Relaxed structures from a DFT study of Ni on Ga's site at the threading screw (c-type) dislocation in GaN (P63mc)

They can include metastable forms and reference structures, such as a clean host or a free molecule. Learned potentials proposed many of the starting structures, and made any amorphous part.

The defect in the dipole's cell (Ga335N336Ni, net moment 3 μB), relaxed in r2SCAN:
672
Lattice="17.5781 -19.2567 2.5678 20.6375 19.2567 -2.5087 0 0 10.3674" pbc="T T T"
N 15.379 13.302 -1.39
N 16.966 10.536 -1.338
N 23.313 10.563 -1.304
N 24.896 13.329 -1.292
N 20.139 10.553 -1.242
N 18.545 13.314 -1.188
N 21.721 13.325 -1.161
N 23.291 16.093 -0.991
Ga 13.75 8.699 -0.916
Ga 26.522 8.728 -0.889
N 20.114 16.085 -0.947
Ga 15.346 11.453 -0.799
Ga 15.344 5.95 -0.657
Ga 24.921 5.987 -0.677
Ga 16.941 8.703 -0.682
Ga 23.329 8.728 -0.667
Ga 24.926 11.476 -0.733
Ga 20.135 8.718 -0.597
Ga 18.535 11.461 -0.618
Ga 21.731 11.471 -0.597
Ga 16.933 14.21 -0.571
Ga 18.54 5.964 -0.508
Ga 21.732 5.979 -0.511
Ga 20.126 14.213 -0.459
Ga 23.321 14.222 -0.51
N 4.248 3.241 -0.252
Ga 16.952 3.213 -0.326
Ga 20.142 3.226 -0.276
Ga 23.323 3.245 -0.341
Ga 18.515 16.957 -0.239
Ga 21.703 16.965 -0.225
Ga 12.197 0.461 0.02
Ga 15.384 0.467 -0.008
Ga 18.567 0.471 0.006
Ga 21.737 0.484 0.017
Ga 24.878 0.517 -0.004
N 32.808 3.208 0.002
N 7.495 3.23 0.058
N 9.263 0.387 0.234
Ga 2.632 2.289 0.231
Ga 23.384 -2.262 0.386
Ga 5.827 2.287 0.352
Ga 34.458 2.259 0.383
N 28.251 -3.169 0.49
Ga 13.825 -2.284 0.481
N 9.052 5.951 0.502
N 31.228 5.962 0.473
Ga 26.564 -2.237 0.623
Ga 31.253 2.236 0.644
N 29.58 3.205 0.642
N 10.62 8.705 0.697
N 29.656 8.729 0.734
Ga 24.981 -5.016 0.787
N 8.948 -3.147 0.775
N 10.739 3.214 0.808
Ga 32.869 5.013 0.848
N 7.43 -5.926 0.918
Ga 12.244 -5.024 0.907
Ga 10.634 -2.245 0.937
Ga 9.05 2.385 0.872
Ga 7.394 5.032 0.872
N 28.065 5.962 0.928
N 12.221 5.945 0.972
N 13.792 8.698 1.04
Ga 10.651 -7.772 1.14
Ga 26.568 -7.781 1.082
N 31.379 -3.165 1.149
N 26.486 8.73 1.067
Ga 28.151 -4.998 1.19
Ga 8.986 7.78 1.15
N 15.391 11.442 1.155
N 24.9 11.496 1.222
N 5.813 -3.164 1.315
N 26.494 3.174 1.34
Ga 29.713 5.016 1.31
N 15.371 5.921 1.3
N 24.903 5.956 1.278
N 16.964 8.688 1.272
N 23.314 8.721 1.287
N 18.553 11.466 1.336
Ga 29.739 -7.789 1.448
Ga 9.063 -4.985 1.361
N 13.8 3.137 1.438
Ga 10.582 5.024 1.391
N 18.551 5.934 1.447
N 21.729 5.949 1.444
N 20.138 8.708 1.357
N 21.726 11.481 1.356
N 16.976 14.227 1.383
N 23.309 14.253 1.445
Ga 7.478 -7.772 1.496
N 34.517 -3.169 1.52
Ga 29.734 -2.203 1.539
Ga 12.163 7.787 1.537
Ga 28.115 7.8 1.543
N 20.138 14.237 1.494
N 16.971 3.166 1.632
N 23.331 3.184 1.616
Ga 13.756 10.537 1.648
Ga 31.327 -5.034 1.686
N 7.162 -0.371 1.663
N 28.247 0.359 1.724
N 20.153 3.18 1.68
Ga 26.523 10.565 1.714
N 18.547 16.995 1.714
N 21.713 17.002 1.73
Ga 5.876 -5.031 1.783
N 4.163 -0.39 1.805
Ga 28.126 2.295 1.841
Ga 26.529 5.055 1.815
Ga 15.346 7.783 1.84
Ga 24.93 7.81 1.847
Ga 15.369 13.256 1.842
Ga 7.396 -2.253 1.888
N 1.022 -0.409 1.854
N 32.873 -0.374 1.871
N 36.065 -0.411 1.923
N 15.413 0.394 1.949
Ga 13.751 5.027 1.869
Ga 16.95 10.527 1.893
Ga 23.334 10.56 1.926
Ga 24.929 13.318 1.935
N 12.251 0.289 1.976
N 18.588 0.418 1.962
N 21.774 0.426 1.974
N 24.976 0.415 1.96
Ga 18.544 7.791 1.997
Ga 21.738 7.806 2.001
Ga 20.14 10.548 1.988
Ga 18.542 13.288 2.041
N 29.536 -0.282 2.054
Ga 12.229 2.219 2.054
Ga 16.949 5.042 2.098
Ga 23.337 5.06 2.084
Ga 21.733 13.303 2.068
N 18.609 -16.023 2.25
Ga 4.248 -2.279 2.187
Ga 32.901 -2.293 2.154
N 2.619 2.352 2.187
Ga 20.144 5.052 2.163
Ga 23.322 16.058 2.236
N 15.396 -16.031 2.304
N 17.017 -2.337 2.278
N 20.209 -2.326 2.263
N 23.413 -2.321 2.346
Ga 8.805 0.343 2.308
Ga 15.38 2.288 2.318
Ga 24.939 2.315 2.285
N 34.443 2.342 2.343
N 5.804 2.381 2.302
Ga 20.127 16.043 2.281
N 13.837 -2.362 2.433
Ga 18.563 2.3 2.398
Ga 21.751 2.31 2.398
N 17 -13.291 2.501
N 20.212 -13.284 2.509
N 18.614 -5.071 2.485
N 21.813 -5.062 2.535
N 18.608 -10.549 2.597
N 17.01 -7.814 2.623
N 20.213 -7.806 2.61
N 15.419 -5.081 2.583
N 26.647 -2.338 2.601
Ga 2.6 0.463 2.589
Ga 5.716 0.475 2.583
N 31.231 2.421 2.635
N 13.788 -13.295 2.652
N 23.425 -13.289 2.691
N 15.401 -10.555 2.683
N 21.816 -10.545 2.684
N 25.011 -5.048 2.743
Ga 17.005 -0.453 2.7
Ga 20.182 -0.445 2.704
Ga 23.371 -0.431 2.734
Ga 34.479 0.441 2.69
Ga 31.362 0.542 2.691
Ga 37.654 0.453 2.667
Ga 17.015 -16.974 2.801
N 13.812 -7.818 2.794
N 23.414 -7.799 2.757
Ga 13.845 -0.46 2.752
Ga 26.578 -0.425 2.758
N 8.964 2.27 2.828
N 7.422 5.061 2.826
N 32.847 5.076 2.804
N 12.199 -10.541 2.908
N 25.017 -10.549 2.917
N 12.232 -5.092 2.859
N 10.679 -2.422 2.897
N 26.602 -7.797 3.039
Ga 18.616 -3.201 2.978
Ga 21.804 -3.189 3.017
Ga 4.202 3.214 2.975
Ga 15.416 -14.229 3.124
Ga 18.607 -14.221 3.058
Ga 21.793 -14.219 3.146
N 10.61 -7.773 3.097
N 28.202 -5.061 3.149
Ga 15.444 -3.211 3.066
Ga 10.717 -0.536 3.106
N 9.032 7.768 3.108
Ga 17.017 -11.472 3.233
Ga 20.201 -11.464 3.236
Ga 18.614 -8.713 3.246
Ga 17.028 -5.963 3.201
Ga 20.209 -5.953 3.18
Ga 25.003 -3.165 3.193
Ga 32.873 3.196 3.223
Ga 15.432 -8.722 3.339
Ga 21.796 -8.706 3.321
Ga 23.392 -5.941 3.313
N 9.011 -4.992 3.322
Ga 7.377 3.18 3.27
N 29.633 5.032 3.271
Ga 13.826 -11.474 3.386
Ga 23.385 -11.467 3.402
N 29.786 -7.798 3.404
Ga 13.854 -5.976 3.383
Ga 12.302 -3.242 3.363
N 10.627 4.971 3.353
Ga 24.975 -8.71 3.539
N 7.434 -7.756 3.454
N 29.932 -2.483 3.482
N 12.204 7.753 3.496
N 28.068 7.795 3.5
Ga 12.239 -8.707 3.569
Ga 26.558 -5.95 3.609
N 31.417 -5.087 3.635
N 13.791 10.53 3.604
Ga 10.65 -11.471 3.679
Ga 10.655 -5.935 3.725
N 5.845 -4.981 3.742
Ga 28.194 -3.232 3.714
Ga 8.979 5.926 3.726
Ga 31.289 5.943 3.698
N 26.488 10.564 3.67
N 7.429 -2.172 3.847
N 27.955 2.253 3.796
N 13.796 4.986 3.826
N 26.461 5.043 3.77
N 15.377 7.764 3.796
N 24.896 7.803 3.801
N 16.966 10.536 3.846
N 15.379 13.301 3.794
Ga 9.064 -8.697 3.9
Ga 28.15 -8.713 3.871
Ga 29.628 3.21 3.879
Ga 10.573 8.7 3.924
N 20.139 10.553 3.941
N 23.313 10.563 3.88
N 24.896 13.328 3.891
Ga 29.749 -5.968 4.036
Ga 9.079 -3.166 3.979
N 12.242 2.176 3.999
Ga 10.566 3.138 4
N 23.305 5.04 4.037
N 18.553 7.78 3.951
N 21.725 7.796 3.954
Ga 29.703 8.718 3.961
N 18.545 13.314 3.996
N 21.721 13.325 4.023
Ga 7.478 -5.931 4.145
N 32.986 -2.266 4.102
N 4.254 -2.232 4.143
Ga 29.726 -0.703 4.128
N 16.967 5.012 4.052
N 20.139 5.028 4.117
N 24.872 2.283 4.236
Ga 12.154 5.932 4.199
Ga 28.107 5.971 4.157
N 20.114 16.085 4.237
N 23.291 16.093 4.193
N 15.383 2.247 4.272
Ga 13.749 8.699 4.268
Ga 26.522 8.728 4.295
Ga 31.391 -3.306 4.4
N 18.558 2.265 4.352
N 21.727 2.276 4.351
Ga 15.346 11.453 4.385
Ga 5.896 -3.176 4.539
N 2.643 0.502 4.541
N 5.848 0.536 4.516
Ga 15.344 5.95 4.526
Ga 24.921 5.987 4.507
Ga 16.941 8.703 4.501
Ga 23.329 8.728 4.516
Ga 24.926 11.476 4.451
N 31.307 0.41 4.646
N 34.493 0.482 4.643
N 37.671 0.492 4.621
Ga 26.504 3.255 4.567
Ga 20.135 8.718 4.587
Ga 18.535 11.461 4.566
Ga 21.731 11.471 4.587
Ga 16.933 14.21 4.612
Ga 34.522 -3.228 4.746
N 13.777 -0.51 4.709
N 16.977 -0.491 4.655
N 20.158 -0.482 4.658
N 23.314 -0.478 4.686
N 26.4 -0.478 4.718
Ga 13.743 3.2 4.661
Ga 18.54 5.964 4.676
Ga 21.732 5.979 4.673
Ga 20.126 14.213 4.724
Ga 23.321 14.222 4.674
N 17.005 -16.917 4.758
Ga 23.323 3.245 4.842
N 18.601 -3.227 4.933
Ga 7.505 -0.403 4.901
Ga 28.009 0.51 4.927
N 4.248 3.242 4.932
Ga 16.952 3.213 4.858
Ga 20.142 3.226 4.908
Ga 18.515 16.957 4.944
N 18.604 -14.174 5.013
N 15.394 -3.234 5.023
N 21.807 -3.222 4.974
Ga 4.256 -0.449 5.039
Ga 21.703 16.965 4.959
N 15.405 -14.181 5.079
N 21.801 -14.165 5.1
N 20.213 -5.965 5.135
Ga 1.055 -0.46 5.082
Ga 32.891 -0.504 5.083
Ga 36.084 -0.474 5.148
N 10.465 -0.406 5.087
N 17.007 -11.442 5.187
N 20.208 -11.436 5.19
N 18.611 -8.704 5.198
N 17.008 -5.97 5.156
N 25.019 -3.215 5.154
Ga 12.197 0.461 5.204
Ga 15.384 0.467 5.176
Ga 18.567 0.471 5.19
Ga 21.737 0.484 5.201
Ga 24.878 0.516 5.18
N 7.495 3.23 5.242
N 32.808 3.208 5.185
N 13.804 -11.445 5.34
N 15.408 -8.706 5.294
N 21.814 -8.703 5.276
N 13.798 -5.965 5.339
N 23.421 -5.962 5.27
N 12.168 -3.207 5.327
N 23.412 -11.448 5.356
N 9.263 0.387 5.418
Ga 2.632 2.289 5.415
Ga 15.416 -16.061 5.53
Ga 18.601 -16.049 5.478
N 12.201 -8.703 5.526
N 25.016 -8.715 5.496
Ga 17.008 -2.284 5.507
Ga 20.196 -2.279 5.491
Ga 5.827 2.287 5.536
N 10.607 -11.465 5.636
N 26.621 -5.955 5.568
Ga 23.383 -2.263 5.57
Ga 34.458 2.259 5.567
Ga 17.012 -13.301 5.729
Ga 20.193 -13.293 5.738
N 10.592 -5.936 5.685
Ga 18.612 -5.035 5.713
N 28.25 -3.169 5.674
Ga 13.826 -2.285 5.665
N 9.052 5.951 5.686
N 31.228 5.962 5.657
Ga 18.607 -10.539 5.834
N 28.198 -8.726 5.828
Ga 20.199 -7.79 5.847
Ga 15.429 -5.041 5.814
Ga 21.797 -5.03 5.764
Ga 26.563 -2.237 5.806
Ga 31.253 2.236 5.828
N 29.58 3.204 5.826
Ga 13.831 -13.304 5.878
Ga 23.377 -13.301 5.917
Ga 15.424 -10.549 5.911
Ga 21.793 -10.542 5.912
N 9.021 -8.701 5.856
Ga 17.025 -7.796 5.86
N 10.62 8.705 5.88
N 29.656 8.729 5.917
Ga 13.836 -7.793 6.024
Ga 23.389 -7.785 5.985
N 29.792 -5.952 5.993
Ga 24.98 -5.016 5.97
N 8.948 -3.147 5.959
N 10.739 3.214 5.991
Ga 32.869 5.013 6.032
Ga 24.979 -10.552 6.144
Ga 12.238 -10.547 6.135
N 7.43 -5.926 6.102
Ga 12.245 -5.025 6.091
Ga 10.634 -2.245 6.121
Ga 9.05 2.385 6.056
Ga 7.394 5.032 6.056
N 28.065 5.962 6.112
N 12.221 5.945 6.156
N 13.792 8.698 6.224
Ga 10.651 -7.772 6.323
Ga 26.567 -7.781 6.266
N 31.379 -3.165 6.333
Ga 8.986 7.78 6.334
N 26.486 8.73 6.25
N 15.391 11.441 6.338
Ga 28.151 -4.998 6.374
N 24.9 11.496 6.406
Ga 9.063 -4.985 6.545
N 5.813 -3.164 6.498
N 26.494 3.174 6.524
Ga 29.712 5.016 6.494
N 15.371 5.921 6.483
N 24.903 5.955 6.462
N 16.964 8.688 6.455
N 20.138 8.708 6.54
N 23.314 8.721 6.471
N 18.553 11.465 6.519
N 21.726 11.481 6.54
Ga 29.739 -7.789 6.631
N 13.8 3.137 6.622
Ga 10.582 5.024 6.574
N 18.551 5.934 6.631
N 21.729 5.949 6.627
N 16.976 14.227 6.566
N 23.309 14.253 6.629
Ga 7.478 -7.772 6.68
N 34.517 -3.169 6.704
Ga 29.735 -2.203 6.723
Ga 12.163 7.787 6.721
Ga 28.115 7.8 6.727
N 20.138 14.237 6.678
N 7.162 -0.372 6.846
N 16.971 3.166 6.815
N 23.331 3.184 6.799
Ga 13.756 10.537 6.831
Ga 31.327 -5.034 6.869
N 28.247 0.359 6.907
N 20.153 3.18 6.864
Ga 26.524 10.565 6.898
N 18.547 16.994 6.898
N 21.713 17.002 6.913
Ga 5.876 -5.031 6.967
N 1.022 -0.409 7.037
N 4.163 -0.39 6.989
Ga 28.126 2.294 7.025
Ga 26.529 5.055 6.998
Ga 15.346 7.783 7.024
Ga 24.93 7.81 7.031
Ga 15.369 13.256 7.025
Ga 7.396 -2.253 7.072
N 32.873 -0.374 7.054
N 36.065 -0.411 7.106
N 15.413 0.394 7.132
N 18.588 0.418 7.146
N 24.976 0.415 7.144
Ga 13.751 5.027 7.052
Ga 16.95 10.527 7.076
Ga 23.334 10.56 7.11
Ga 24.929 13.318 7.119
N 29.536 -0.282 7.239
N 12.251 0.289 7.16
N 21.774 0.426 7.158
Ga 12.23 2.218 7.238
Ga 18.544 7.791 7.181
Ga 21.738 7.806 7.185
Ga 20.14 10.548 7.172
Ga 18.542 13.288 7.225
Ga 32.901 -2.293 7.337
Ga 16.949 5.042 7.282
Ga 20.144 5.052 7.347
Ga 23.337 5.06 7.268
Ga 21.733 13.303 7.252
N 18.609 -16.021 7.434
Ga 4.248 -2.279 7.371
N 20.209 -2.325 7.447
N 2.619 2.352 7.371
Ga 23.322 16.058 7.42
N 15.396 -16.03 7.488
N 17.017 -2.337 7.462
N 23.413 -2.322 7.53
Ga 8.805 0.343 7.492
Ga 15.38 2.288 7.502
Ga 24.939 2.315 7.468
N 34.443 2.341 7.527
N 5.804 2.38 7.486
Ga 20.127 16.042 7.465
N 13.838 -2.364 7.617
Ga 18.563 2.3 7.582
Ga 21.751 2.31 7.581
N 17 -13.287 7.685
N 20.211 -13.28 7.693
N 18.614 -5.07 7.667
N 21.81 -5.064 7.719
N 13.787 -13.295 7.836
N 18.607 -10.549 7.786
N 17.013 -7.817 7.813
N 20.211 -7.808 7.8
N 15.422 -5.084 7.767
N 26.647 -2.338 7.785
Ga 2.6 0.462 7.772
Ga 5.716 0.474 7.767
N 31.231 2.421 7.819
N 23.426 -13.289 7.874
N 15.399 -10.556 7.865
N 21.818 -10.546 7.866
N 23.411 -7.801 7.94
N 25.009 -5.049 7.926
Ga 13.846 -0.461 7.936
Ga 17.005 -0.453 7.884
Ga 20.182 -0.445 7.888
Ga 23.371 -0.431 7.917
Ga 26.578 -0.425 7.941
Ga 34.479 0.441 7.873
Ga 31.362 0.543 7.874
Ga 37.654 0.452 7.851
Ga 17.015 -16.974 7.985
N 13.816 -7.819 7.978
N 12.234 -5.093 8.043
N 8.964 2.27 8.012
N 7.422 5.061 8.01
N 32.847 5.076 7.988
N 12.198 -10.541 8.092
N 25.017 -10.55 8.101
N 10.68 -2.423 8.081
Ga 18.607 -14.219 8.242
N 26.601 -7.797 8.222
Ga 15.445 -3.213 8.25
Ga 18.616 -3.201 8.162
Ga 21.802 -3.19 8.2
Ga 4.202 3.213 8.158
Ga 15.416 -14.228 8.307
Ga 21.793 -14.218 8.33
N 10.611 -7.773 8.281
N 28.202 -5.061 8.333
Ga 10.717 -0.536 8.29
N 9.032 7.768 8.292
Ga 17.014 -11.466 8.421
Ga 20.203 -11.458 8.425
Ni 18.614 -8.716 8.432
Ga 17.035 -5.966 8.389
Ga 20.203 -5.954 8.368
Ga 25.002 -3.166 8.376
Ga 32.873 3.196 8.407
Ga 15.436 -8.727 8.527
Ga 21.792 -8.711 8.509
Ga 23.39 -5.942 8.496
N 9.011 -4.993 8.506
Ga 12.303 -3.242 8.547
Ga 7.377 3.18 8.454
N 10.627 4.971 8.536
N 29.632 5.032 8.455
Ga 13.825 -11.474 8.569
Ga 23.385 -11.467 8.586
N 7.434 -7.756 8.638
N 29.785 -7.798 8.588
Ga 13.856 -5.978 8.566
Ga 24.974 -8.711 8.723
N 29.932 -2.483 8.666
N 12.204 7.753 8.679
N 28.068 7.795 8.684
Ga 12.241 -8.708 8.752
Ga 26.557 -5.95 8.793
N 31.416 -5.087 8.818
N 13.791 10.53 8.787
Ga 10.65 -11.471 8.863
Ga 10.656 -5.936 8.909
N 5.845 -4.981 8.925
Ga 28.194 -3.233 8.897
Ga 8.979 5.926 8.91
Ga 31.289 5.943 8.882
N 26.488 10.564 8.854
N 7.429 -2.172 9.03
N 27.955 2.253 8.98
N 13.796 4.986 9.01
N 26.461 5.043 8.953
N 15.377 7.764 8.979
N 24.896 7.803 8.985
Ga 9.064 -8.697 9.083
Ga 28.149 -8.713 9.054
Ga 29.628 3.21 9.063
N 18.553 7.78 9.134
N 21.725 7.796 9.138
Ga 10.573 8.7 9.107
Ga 29.703 8.718 9.144
Ga 29.749 -5.968 9.22
Ga 9.079 -3.166 9.163
N 12.242 2.176 9.183
Ga 10.566 3.138 9.184
N 16.967 5.012 9.236
N 23.305 5.04 9.221
Ga 7.479 -5.931 9.329
N 32.986 -2.266 9.285
N 4.254 -2.233 9.326
Ga 29.726 -0.704 9.312
N 20.139 5.028 9.3
Ga 28.107 5.971 9.341
N 24.872 2.284 9.419
Ga 12.154 5.932 9.383
N 15.383 2.247 9.455
N 18.558 2.265 9.536
N 21.727 2.276 9.535
Ga 31.391 -3.306 9.584
Ga 5.896 -3.176 9.723
N 2.643 0.502 9.725
N 5.848 0.535 9.7
N 16.977 -0.491 9.839
N 20.158 -0.482 9.842
N 31.307 0.409 9.829
N 34.493 0.481 9.827
N 37.671 0.491 9.805
Ga 13.743 3.2 9.845
Ga 26.504 3.255 9.751
N 17.005 -16.917 9.942
Ga 34.522 -3.229 9.93
N 13.777 -0.509 9.892
N 23.314 -0.477 9.87
N 26.401 -0.477 9.901
N 18.601 -3.226 10.117
Ga 7.506 -0.403 10.085
Ga 28.008 0.51 10.111
N 18.604 -14.175 10.196
N 15.394 -3.233 10.206
N 21.807 -3.221 10.157
Ga 4.257 -0.449 10.222
N 15.404 -14.182 10.263
N 21.802 -14.166 10.283
N 17.006 -5.965 10.341
N 20.215 -5.96 10.32
N 25.02 -3.215 10.338
Ga 1.055 -0.461 10.266
Ga 32.891 -0.505 10.266
Ga 36.084 -0.475 10.332
N 10.465 -0.406 10.271
N 17.004 -11.445 10.373
N 20.211 -11.439 10.375
N 18.61 -8.702 10.385
N 13.804 -11.445 10.525
N 23.412 -11.448 10.54
N 15.403 -8.708 10.478
N 21.818 -8.704 10.461
N 13.797 -5.965 10.523
N 23.422 -5.962 10.453
N 12.168 -3.207 10.511
Ga 15.415 -16.061 10.714
Ga 18.601 -16.05 10.661
N 12.199 -8.704 10.709
N 25.018 -8.716 10.68
Ga 17.008 -2.284 10.691
Ga 20.196 -2.278 10.674
N 10.607 -11.465 10.82
N 26.622 -5.955 10.752
Ga 17.011 -13.304 10.913
Ga 20.194 -13.295 10.921
N 10.591 -5.936 10.868
Ga 18.612 -5.035 10.899
Ga 21.8 -5.027 10.948
Ga 18.607 -10.543 11.006
N 9.021 -8.701 11.04
N 28.199 -8.726 11.012
Ga 17.019 -7.792 11.033
Ga 20.204 -7.787 11.019
Ga 15.426 -5.039 10.997
Ga 13.831 -13.304 11.062
Ga 23.377 -13.301 11.101
Ga 15.423 -10.549 11.096
Ga 21.794 -10.542 11.097
Ga 13.833 -7.793 11.208
Ga 23.391 -7.784 11.169
N 29.792 -5.952 11.177
Ga 24.979 -10.552 11.328
Ga 12.238 -10.547 11.319
